Relaxed point defects in PICd2 (I-42d)

Each is one defect in a periodic cell, named by the atoms that it adds and removes. Nearby atoms may have rearranged, and its site needn't be the most stable one. Unless it was free, the lattice is the bulk crystal's, which may come from another functional.

Cd in place of one P atom (Cd25I12P11, charge -1), relaxed in r2SCAN:
48
Lattice="3.1976 -9.5929 -6.3069 3.1976 9.5929 -6.3069 9.5929 -3.1976 6.3069" pbc="T T T"
P 6.502 2.907 -9.591
P 6.419 -3.163 -9.331
I 9.71 -0.178 -9.346
Cd 4.883 2.221 -7.866
Cd 4.865 -4.129 -7.669
Cd 8.061 -2.225 -7.74
P 9.498 2.981 -6.392
P 3.256 3.336 -6.374
I 6.599 -6.217 -6.262
I 12.894 -0.181 -6.311
P 9.743 -3.205 -6.224
Cd 14.835 -2.875 -6.217
I 6.279 -0.101 -6.186
P 3.142 -3.251 -6.126
Cd 4.472 -8.385 -4.823
Cd 4.232 4.961 -4.766
Cd 10.672 -1.54 -4.655
Cd 8.427 1.49 -4.727
Cd 8.655 -4.773 -4.644
Cd 3.99 -1.634 -4.459
Cd 14.784 -4.575 -4.224
I 12.733 3.118 -3.266
I 6.413 3.316 -3.199
P 9.598 -6.439 -3.074
I 6.354 -3.211 -3.089
P 9.538 -0.004 -3.095
P 3.078 0.15 -3.009
I 12.513 -3.126 -2.697
Cd 4.903 1.189 -1.683
Cd 7.998 -7.587 -1.58
Cd 4.736 -5.474 -1.646
Cd 11.189 1.135 -1.636
Cd 7.975 -1.085 -1.511
Cd 8.222 5.474 -1.507
Cd 11.104 -5.442 -1.382
Cd 1.372 0.371 -1.17
I 3.091 -3.252 -0.217
P 6.337 0.034 -0.029
I 9.533 3.181 -0.014
I 9.512 -3.209 0.141
Cd 5.162 -1.713 1.279
Cd 7.297 -5.016 1.49
Cd 11.965 -1.49 1.534
Cd 7.398 1.623 1.547
Cd 11.718 -8.186 1.647
P 6.293 -3.235 2.866
I 9.719 0.279 2.956
Cd 8.461 -2.385 3.719

Cd in place of one P atom (Cd25I12P11, charge -3), relaxed in r2SCAN:
48
Lattice="3.1976 -9.5929 -6.3069 3.1976 9.5929 -6.3069 9.5929 -3.1976 6.3069" pbc="T T T"
Cd 5.816 -1.044 -10.485
P 6.49 -3.17 -9.301
I 9.632 -0.053 -9.339
Cd 4.833 2.427 -8.009
Cd 4.894 -4.225 -7.753
Cd 8.198 -2.249 -7.784
P 3.237 3.347 -6.367
I 6.517 -6.365 -6.273
P 3.189 -3.231 -6.254
I 6.469 -0.025 -6.305
I 6.474 6.237 -6.335
P 9.784 -3.274 -6.203
I 12.628 0.049 -6.209
Cd 3.528 -8.371 -5.43
Cd 4.224 4.981 -4.765
Cd 8.602 -4.895 -4.744
Cd 4.219 -1.544 -4.746
Cd 8.527 1.627 -4.73
Cd 10.621 -1.591 -4.611
P 3.328 -6.644 -3.39
I 12.665 3.038 -3.404
I 6.421 -3.224 -3.192
I 6.43 3.301 -3.178
P 9.563 -6.478 -3.093
P 3.185 0.023 -3.149
P 9.486 0.007 -3.114
I 12.597 -3.108 -2.852
Cd 4.722 -5.505 -1.696
Cd 4.858 1.146 -1.694
Cd 11.149 1.094 -1.63
Cd 11.637 -11.406 -1.491
Cd 7.937 -7.528 -1.522
Cd 11.172 -5.417 -1.538
Cd 7.913 -1.064 -1.524
Cd 8.328 5.569 -1.492
Cd 1.759 -0.412 -0.997
Cd 11.929 5.062 -0.646
I 9.342 3.036 -0.082
P 6.342 -6.36 -0.016
I 9.573 -3.184 0.014
P 6.25 -0.05 -0.005
Cd 11.981 -1.555 1.506
Cd 11.767 -8.067 1.639
Cd 7.296 -4.702 1.551
Cd 5.219 -1.67 1.604
Cd 7.333 1.526 1.566
I 9.784 0.252 2.889
P 6.653 -2.972 3.185

Cd in place of one P atom (Cd25I12P11, charge +2, atomic moments summing to 0.4 μB), relaxed in r2SCAN:
48
Lattice="3.1976 -9.5929 -6.3069 3.1976 9.5929 -6.3069 9.5929 -3.1976 6.3069" pbc="T T T"
P 6.507 -3.235 -9.365
I 9.74 -0.135 -9.366
P 6.309 3.206 -9.377
Cd 4.868 -4.214 -7.776
Cd 4.811 2.088 -7.756
Cd 7.949 -2.08 -7.721
P 9.412 3.185 -6.357
P 3.189 -3.225 -6.268
P 9.62 -3.167 -6.272
I 13.113 -0.406 -6.343
P 3.232 3.319 -6.315
I 6.357 -6.475 -6.221
I 6.32 -0.027 -6.204
Cd 15.719 -2.98 -5.96
Cd 8.589 -4.714 -4.655
Cd 10.661 -1.532 -4.746
Cd 8.475 1.601 -4.703
Cd 4.362 4.849 -4.735
Cd 4.106 -1.645 -4.61
Cd 4.75 -7.838 -4.155
Cd 14.518 -4.964 -4.215
P 9.555 6.284 -3.268
P 9.632 0.054 -3.164
P 9.585 -6.395 -3.139
I 6.347 -3.173 -3.136
P 3.087 0.074 -3.14
I 6.364 3.214 -3.091
I 12.661 -3.163 -2.962
Cd 7.843 -7.238 -1.657
Cd 8.028 -1.039 -1.633
Cd 4.74 1.017 -1.56
Cd 11.203 1.099 -1.578
Cd 7.994 5.39 -1.562
Cd 11.103 -5.413 -1.454
Cd 4.621 -5.141 -1.492
I 3.033 -3.001 -0.079
P 6.402 -0.021 -0.065
I 9.574 -3.201 0.015
I 9.641 3.318 0.054
Cd 5.375 -1.734 1.388
Cd 11.777 -8.155 1.454
Cd 7.43 -4.889 1.462
Cd 11.825 -1.531 1.49
Cd 7.311 1.583 1.556
I 9.561 -6.431 3.048
I 9.658 0.16 3.031
Cd 8.164 -2.042 4.126
Cd 10.607 -3.958 4.229

Cd in place of one P atom (Cd25I12P11, charge +4, atomic moments summing to 0.5 μB), relaxed in r2SCAN:
48
Lattice="3.1976 -9.5929 -6.3069 3.1976 9.5929 -6.3069 9.5929 -3.1976 6.3069" pbc="T T T"
P 6.449 -3.08 -9.526
P 6.328 3.074 -9.48
Cd 4.884 -4.053 -7.871
Cd 7.977 -2.127 -7.848
Cd 4.895 2.096 -7.609
I 6.458 -6.361 -6.365
I 6.305 6.294 -6.351
P 9.573 -3.205 -6.327
P 3.287 -3.118 -6.262
I 12.983 -0.176 -6.282
I 6.457 -0.003 -6.293
P 9.508 3.123 -6.339
Cd 10.391 -1.542 -4.75
Cd 8.572 -4.738 -4.673
Cd 14.828 -2.005 -4.663
Cd 4.296 -1.426 -4.749
Cd 8.434 1.681 -4.641
Cd 4.154 4.727 -4.647
Cd 14.451 -4.914 -4.506
Cd 5.129 -7.58 -4.215
I 12.755 3 -3.301
P 9.598 -6.419 -3.174
I 6.318 -3.232 -3.173
P 3.151 0.112 -3.152
P 9.562 6.208 -3.23
I 6.557 -9.726 -3.125
P 9.543 0.074 -3.142
I 6.316 3.227 -3.114
I 12.561 -3.13 -2.958
Cd 1.967 -1.767 -2.189
Cd 7.933 -7.325 -1.638
Cd 4.805 -5.248 -1.566
Cd 7.981 -1.066 -1.614
Cd 4.824 0.988 -1.568
Cd 11.194 0.955 -1.566
Cd 7.966 5.319 -1.559
Cd 11.108 -5.541 -1.458
I 9.561 -3.246 -0.04
P 6.395 -0.07 -0.014
P 12.757 -0.017 0.043
I 9.588 3.228 -0.03
Cd 7.48 -4.811 1.385
Cd 5.4 -1.793 1.421
Cd 11.901 -7.995 1.512
Cd 11.608 -1.681 1.464
Cd 7.372 1.598 1.508
I 9.684 0.136 3.107
Cd 7.678 -1.575 4.014

Cd in place of one P atom (Cd25I12P11, charge -2, atomic moments summing to 0.4 μB), relaxed in r2SCAN:
48
Lattice="3.1976 -9.5929 -6.3069 3.1976 9.5929 -6.3069 9.5929 -3.1976 6.3069" pbc="T T T"
Cd 5.813 -1.16 -10.626
I 9.643 -0.049 -9.374
P 6.5 -3.173 -9.303
Cd 4.832 2.376 -7.985
Cd 8.165 -2.181 -7.779
Cd 4.901 -4.206 -7.744
P 3.261 3.38 -6.364
P 3.201 -3.19 -6.252
I 6.401 0.003 -6.276
I 12.743 -0.028 -6.311
P 9.526 3.213 -6.329
I 6.493 -6.369 -6.239
P 9.74 -3.238 -6.207
Cd 3.525 -8.354 -5.287
Cd 4.284 4.997 -4.762
Cd 8.592 -4.85 -4.719
Cd 4.184 -1.564 -4.664
Cd 8.497 1.615 -4.731
Cd 10.678 -1.588 -4.634
I 12.648 2.964 -3.483
P 3.313 -6.596 -3.357
I 6.393 -3.197 -3.161
P 9.561 -6.427 -3.068
P 9.495 -0.013 -3.138
P 3.239 0.122 -3.122
I 6.436 3.298 -3.148
I 12.681 -3.136 -2.934
Cd 4.74 -5.44 -1.689
Cd 11.137 1.038 -1.623
Cd 4.879 1.155 -1.567
Cd 7.948 -7.521 -1.519
Cd 11.185 -5.362 -1.529
Cd 7.95 -1.065 -1.51
Cd 8.196 5.46 -1.517
Cd 1.461 -0.044 -1.337
Cd 12.034 4.733 -0.786
I 9.359 3.04 -0.061
I 3.275 -3.256 -0.019
I 9.615 -3.162 0.064
P 6.313 -0.07 0.054
Cd 11.966 -1.483 1.523
Cd 11.794 -8.062 1.593
Cd 7.317 -4.747 1.553
Cd 7.324 1.548 1.628
Cd 5.267 -1.676 1.663
I 9.751 0.259 2.973
P 6.621 -3.082 3.241
Cd 8.426 -1.98 4.771

I in place of one P atom (Cd48I25P23, charge +2), relaxed in r2SCAN:
96
Lattice="-9.5929 -9.5929 -6.3069 9.5929 -9.5929 -6.3069 6.3953 -6.3953 12.6137" pbc="T T T"
Cd 1.551 -17.353 -10.719
P -0.013 -15.97 -9.429
Cd -1.518 -17.083 -7.805
Cd 1.562 -14.868 -7.838
I 0.014 -19.197 -6.289
P -3.166 -16.006 -6.31
P 3.183 -15.974 -6.317
I -0.001 -12.786 -6.275
I 6.391 -12.797 -6.339
I -9.566 -9.596 -6.307
Cd 4.19 -20.758 -4.788
Cd -4.085 -11.226 -4.773
Cd 2.177 -17.564 -4.713
Cd -2.12 -14.435 -4.708
Cd 4.199 -14.432 -4.679
Cd 2.161 -11.193 -4.726
Cd -2.11 -7.997 -4.733
Cd 4.145 -8.01 -4.745
Cd 8.075 -11.423 -4.428
P 3.225 -19.179 -3.161
I 6.415 -15.995 -3.167
I 0.015 -9.588 -3.153
P -3.201 -6.411 -3.167
P 3.2 -6.391 -3.152
I 0.014 -16.013 -3.15
P -3.175 -12.824 -3.147
P 3.201 -12.782 -3.144
P 9.629 -12.807 -3.132
I -6.321 -9.662 -3.132
I 6.348 -9.544 -3.133
Cd 4.894 -5.408 -1.653
Cd 1.57 -20.176 -1.63
Cd 4.81 -18.125 -1.577
Cd 8.034 -13.909 -1.56
Cd -4.845 -13.807 -1.616
Cd 1.581 -13.835 -1.599
Cd -1.578 -11.75 -1.589
Cd 1.635 -7.472 -1.561
Cd -1.584 -5.489 -1.561
Cd 4.761 -11.805 -1.503
Cd 11.144 -11.729 -1.496
Cd -4.753 -7.406 -1.521
I 3.216 -22.365 0.026
P 0.019 -19.16 -0.001
P 6.4 -19.156 0.018
I -3.197 -15.978 -0.042
I 3.227 -15.975 -0.037
I 9.608 -16.02 -0.022
P 0.002 -12.801 -0.004
P 6.435 -12.817 -0.009
P 12.764 -12.828 0.013
I -3.204 -9.602 -0.013
I 3.205 -9.611 0.009
P 0.026 -6.45 0.018
I 3.216 -3.246 0.001
Cd 1.142 -17.536 1.507
Cd -1.071 -14.441 1.498
Cd 5.385 -20.765 1.586
Cd 7.469 -17.564 1.582
Cd 5.362 -14.381 1.579
Cd 11.675 -14.427 1.575
Cd 1.076 -11.244 1.59
Cd 7.414 -11.213 1.592
Cd -1.057 -8.046 1.578
Cd 5.345 -8.002 1.556
Cd 1.016 -4.821 1.577
I 3.228 -19.195 3.121
P 0.039 -15.965 3.105
P 6.413 -15.975 3.145
P 12.797 -16.029 3.127
I -3.138 -12.731 3.131
P 0.041 -9.619 3.143
P 6.381 -9.595 3.143
I 3.198 -6.383 3.127
I 9.611 -19.174 3.154
I 3.21 -12.808 3.158
I 9.603 -12.788 3.155
Cd -1.337 -17.52 4.411
Cd 14.178 -14.47 4.424
Cd 4.84 -17.042 4.715
Cd 11.193 -17.011 4.725
Cd 1.638 -14.974 4.707
Cd 7.976 -14.913 4.734
Cd 4.801 -10.648 4.728
Cd 7.997 -8.585 4.712
Cd 1.651 -8.545 4.683
Cd -1.553 -10.522 4.775
P 3.248 -15.977 6.282
P 9.572 -16.006 6.281
I 0.056 -12.798 6.285
I 6.413 -12.773 6.314
P 3.214 -9.58 6.298
Cd 8.6 -11.223 7.827
Cd 4.298 -7.932 7.787
Cd 2.202 -11.114 7.943
I 6.356 -9.646 9.432

One interstitial Cd atom (Cd49I24P24, charge +2), relaxed in r2SCAN:
97
Lattice="-9.5929 -9.5929 -6.3069 9.5929 -9.5929 -6.3069 6.3953 -6.3953 12.6137" pbc="T T T"
Cd 1.1 -17.484 -11.082
P -0.005 -15.965 -9.475
Cd -1.581 -17.002 -7.889
Cd 1.566 -14.907 -7.891
I -6.334 -12.732 -6.353
P -3.186 -15.976 -6.317
P 3.135 -16.022 -6.328
I -0.012 -12.773 -6.293
I 6.299 -12.775 -6.334
P 3.128 -9.546 -6.276
Cd -2.17 -7.978 -4.786
Cd 4.173 -20.819 -4.738
Cd 2.101 -17.586 -4.713
Cd -2.153 -14.383 -4.728
Cd 3.985 -14.386 -4.718
Cd 8.054 -14.368 -4.731
Cd 2.104 -11.178 -4.728
Cd -4.192 -11.139 -4.687
Cd 4.167 -7.93 -4.716
Cd 8.627 -10.993 -4.606
P 3.12 -19.223 -3.169
I -0.018 -15.991 -3.157
P 9.616 -12.867 -3.236
I -6.425 -9.592 -3.165
I 6.39 -9.592 -3.153
P -3.201 -6.42 -3.161
I 6.321 -15.981 -3.119
P -3.181 -12.777 -3.147
P 3.133 -12.747 -3.114
I -0.032 -9.546 -3.113
P 3.127 -6.353 -3.107
Cd -1.426 -5.406 -1.795
Cd 1.502 -20.262 -1.606
Cd 1.566 -13.865 -1.55
Cd -4.764 -13.793 -1.552
Cd -1.588 -11.759 -1.559
Cd 4.837 -11.763 -1.622
Cd 11.185 -11.612 -1.589
Cd 1.588 -7.553 -1.571
Cd 4.82 -5.364 -1.605
Cd 4.645 -18.308 -1.473
Cd -4.757 -7.411 -1.517
Cd 8.172 -13.751 -1.351
P 12.733 -12.796 -0.052
P 6.403 -25.499 0.003
P 6.398 -19.192 -0.001
I 3.19 -15.996 -0.01
I 9.597 -15.995 -0.003
P -0.014 -12.804 0.024
P 6.39 -12.761 0.022
I -3.203 -9.582 0.01
I 3.161 -9.567 0.005
I 9.553 -9.624 -0.035
P 0.023 -6.286 0.086
Cd 5.339 -14.417 1.545
Cd -0.969 -8.147 1.463
Cd 5.397 -8.018 1.531
Cd 5.326 -20.761 1.587
Cd 1.039 -17.572 1.576
Cd 7.404 -17.595 1.596
Cd -1.096 -14.392 1.578
Cd 11.732 -14.365 1.577
Cd 1.089 -11.276 1.623
Cd 7.415 -11.191 1.637
Cd 1.544 -4.786 1.583
I 3.18 -19.185 3.147
P -0.009 -15.971 3.144
I -3.256 -12.783 3.139
I 9.557 -12.808 3.147
P 0.005 -9.647 3.147
I 9.578 -19.16 3.155
P 6.373 -15.984 3.153
P 12.784 -15.949 3.156
I 3.225 -12.794 3.157
P 6.379 -9.57 3.177
I 3.263 -6.436 3.204
Cd 11.036 -16.848 4.627
Cd -1.618 -16.958 4.726
Cd 4.769 -17.044 4.709
Cd 1.572 -14.92 4.728
Cd -1.664 -10.661 4.673
Cd 4.775 -10.624 4.735
Cd 7.902 -14.908 4.774
Cd 14.318 -14.891 4.792
Cd 1.563 -8.611 4.751
Cd 7.967 -8.527 4.759
P 3.18 -15.981 6.281
I 0.014 -12.752 6.291
I 6.375 -12.752 6.325
I 12.733 -12.773 6.336
P 3.181 -9.597 6.328
P 9.573 -9.575 6.318
I 6.358 -6.381 6.321
Cd 2.133 -11.173 7.922
Cd 8.524 -11.152 7.899
Cd 4.194 -7.959 7.868
I 6.382 -9.552 9.47

P in place of one I atom (Cd48I23P25, charge -2), relaxed in r2SCAN:
96
Lattice="-9.5929 -9.5929 -6.3069 9.5929 -9.5929 -6.3069 6.3953 -6.3953 12.6137" pbc="T T T"
Cd 0.995 -17.589 -10.981
P -0.085 -16.03 -9.389
Cd 1.641 -15.084 -7.898
Cd -1.239 -17.402 -7.563
P -3.059 -16.048 -6.372
P 0.006 -19.187 -6.31
I 0 -12.786 -6.304
I 6.369 -12.83 -6.311
P 3.199 -9.616 -6.314
P 9.593 -9.618 -6.279
P 3.149 -16.14 -6.247
Cd 1.787 -17.948 -5.047
Cd 2.16 -11.239 -4.757
Cd 4.118 -20.827 -4.716
Cd 4.139 -14.505 -4.697
Cd -2.198 -14.423 -4.723
Cd -4.275 -11.183 -4.736
Cd 8.569 -11.231 -4.679
Cd -2.155 -8.007 -4.732
Cd 4.271 -8.042 -4.72
P 3.163 -19.105 -3.225
P -3.221 -12.79 -3.163
I -6.371 -9.575 -3.19
I 6.377 -9.635 -3.177
P -3.191 -6.402 -3.151
P 3.209 -6.418 -3.162
I -0.032 -15.964 -3.127
I 6.413 -15.988 -3.139
P 3.191 -12.822 -3.149
P 9.684 -12.759 -3.08
I 0.007 -9.595 -3.148
Cd 1.62 -20.205 -1.631
Cd 4.774 -18.177 -1.605
Cd 1.579 -13.872 -1.578
Cd -4.901 -13.73 -1.609
Cd 7.961 -13.712 -1.59
Cd -1.631 -11.76 -1.559
Cd 4.83 -11.801 -1.595
Cd -4.823 -7.426 -1.587
Cd 4.899 -5.477 -1.619
Cd -1.607 -5.351 -1.559
Cd 1.622 -7.441 -1.548
Cd 10.841 -11.381 -1.261
P 12.649 -12.741 -0.059
P 0.003 -19.184 -0.034
P 6.366 -19.21 -0.003
I 3.219 -15.978 0.02
I 9.589 -16.012 0.003
P -0.009 -12.8 0.004
I -3.181 -9.603 -0.005
I 3.181 -9.599 -0.017
P 0.013 -6.376 0.014
I 3.218 -3.233 -0.03
P 6.453 -12.653 0.064
Cd 7.817 -10.836 1.255
Cd 7.436 -17.579 1.536
Cd 5.376 -20.812 1.611
Cd 1.042 -17.587 1.553
Cd -1.07 -14.399 1.576
Cd 11.776 -14.361 1.592
Cd 5.456 -14.302 1.593
Cd 1.041 -11.179 1.557
Cd -1.056 -7.99 1.57
Cd 5.471 -7.959 1.593
Cd 1.033 -4.774 1.612
I 3.194 -19.17 3.146
I 9.591 -19.209 3.129
P -0.014 -16.004 3.148
P 6.403 -15.988 3.141
P 12.8 -16.003 3.146
I 3.184 -12.796 3.149
P 6.438 -9.683 3.077
I 3.21 -6.417 3.143
I -3.206 -12.8 3.159
I 9.615 -12.824 3.178
P -0.002 -9.591 3.151
Cd 11.2 -17.056 4.724
Cd 4.82 -17.043 4.735
Cd 1.6 -14.952 4.712
Cd 14.391 -14.982 4.749
Cd 8.026 -14.944 4.701
Cd -1.606 -10.636 4.725
Cd 4.823 -10.611 4.688
Cd 7.967 -8.574 4.681
Cd 1.593 -8.539 4.74
Cd -1.585 -17.047 4.76
P 3.201 -15.996 6.294
I 0.005 -12.791 6.294
I 6.406 -12.804 6.311
I 12.79 -12.809 6.303
P 3.222 -9.603 6.286
I 6.367 -6.367 6.295
Cd 2.175 -11.198 7.872
Cd 8.597 -11.203 7.861
Cd 4.26 -7.99 7.858
I 6.411 -9.608 9.449
